Relaxed surfaces of KBeAlAs2 (I-4m2)

Miller indices refer to the conventional cell with roughly a = 3.9 Å, c = 13.8 Å. A slab's termination, or an adsorbate's site, needn't be the most stable one. Unless it was free, the lattice is the bulk crystal's, which may come from another functional.

A (001) slab (4 Al, 8 As, 4 Be and 4 K atoms), relaxed in r2SCAN+rVV10:
20
Lattice="5.5176 0 0 0 5.5176 0 0 0 29.7502" pbc="T T F"
K 0 0 8.238
As 2.759 0 9.879
As 0 2.759 9.879
Be 1.387 1.387 11.321
Al 4.121 1.396 11.326
Al 1.396 4.121 11.326
Be 4.131 4.131 11.321
As 0 0 12.752
As 2.759 2.759 12.794
K 2.759 0 14.875
K 0 2.759 14.875
As 0 0 16.956
As 2.759 2.759 16.998
Al 1.363 1.363 18.424
Be 4.146 1.372 18.43
Be 1.372 4.146 18.43
Al 4.155 4.155 18.424
As 2.759 0 19.871
As 0 2.759 19.871
K 2.759 2.759 21.513

A (001) slab (2 Al, 4 As, 2 Be and 2 K atoms), relaxed in r2SCAN+rVV10 with the first 4 atoms held:
10
Lattice="3.9016 0 0 0 3.9016 0 0 0 27.6509" pbc="T T F"
K 0 0 12.776
As 1.951 1.951 14.875
Al 1.951 0 16.323
Be 0 1.951 16.323
As 0 0 7.898
Al 0 1.951 9.341
Be 1.951 0 9.383
As 1.951 1.951 10.865
As 0 0 17.792
K 1.951 1.951 19.667

A (103) slab (5 Al, 10 As, 5 Be and 5 K atoms), relaxed in r2SCAN+rVV10 with the first 7 atoms held:
25
Lattice="3.9016 0 0 -1.9508 9.1973 0 0 0 29.1041" pbc="T T F"
Al 1.951 8.21 12.295
Be 0 6.969 13.8
As 0 4.61 14.383
K 1.951 1.75 14.552
As 1.951 8.086 14.721
Al 1.951 5.728 15.304
Be 0 4.486 16.809
Be 1.951 2.739 8.136
As 0 3.813 8.435
As 1.951 0.38 8.454
K 1.951 6.719 8.499
Al 0 1.536 9.316
Be 1.951 0.287 10.83
K 1.951 4.185 11.385
As 0 7.066 11.421
As 0 1.371 11.782
As 0 2.12 17.423
K 0 8.428 17.456
As 1.951 5.586 17.766
Al 1.951 3.237 18.328
Be 0 2.068 19.793
K 0 5.886 20.497
As 1.951 8.79 20.522
As 1.951 3.112 20.818
Al 1.951 0.766 21.108

A (105) slab (12 Al, 24 As, 12 Be and 12 K atoms), relaxed in r2SCAN+rVV10 with the first 22 atoms held:
60
Lattice="7.8031 0 0 -1.9508 12.0615 0 0 0 29.3305" pbc="T T F"
K 1.951 5.751 12.37
K 5.852 5.751 12.37
As 0 8.564 12.92
As 3.902 8.564 12.92
Be 0 10.993 12.944
Be 3.902 10.993 12.944
Al 1.951 9.416 14.091
Al 5.852 9.416 14.091
As 1.951 11.845 14.115
As 5.852 11.845 14.115
K 1.951 2.596 14.665
K 5.852 2.596 14.665
As 0 5.409 15.215
As 3.902 5.409 15.215
Be 0 7.838 15.239
Be 3.902 7.838 15.239
Al 1.951 6.261 16.387
Al 5.852 6.261 16.387
As 1.951 8.69 16.41
As 5.852 8.69 16.41
K 0 11.502 16.96
K 3.902 11.502 16.96
K 0 0.53 7.971
As 1.957 2.983 8.469
As 5.847 2.982 8.469
Be 1.946 5.3 8.835
Be 5.857 5.3 8.833
As 3.901 6.249 9.403
As 0.001 6.277 9.391
Al 0 3.844 9.62
Al 3.902 3.812 9.616
K 1.954 8.906 10.06
K 5.848 8.833 10.176
As -0.008 11.709 10.63
As 3.91 11.709 10.63
Be 1.95 2.181 10.699
Be 5.853 2.18 10.699
Al 0 0.529 11.792
Al 3.902 0.523 11.758
As 0 2.945 11.926
As 3.902 2.936 11.922
As 3.901 2.293 17.546
Be 0 4.735 17.541
As 0 2.29 17.555
Be 3.901 4.729 17.564
Al 1.957 3.122 18.733
Al 5.845 3.122 18.733
As 1.949 5.551 18.756
As 5.853 5.552 18.756
K 0.002 8.33 19.008
K 3.899 8.259 19.107
Be 0 1.589 19.829
Be 3.901 1.614 19.832
As 1.95 11.032 19.916
As 5.852 11.002 19.928
Al -0.007 12.046 20.735
Al 3.908 12.046 20.732
As 1.975 2.318 21.081
As 5.828 2.317 21.081
K -0.001 4.84 21.394
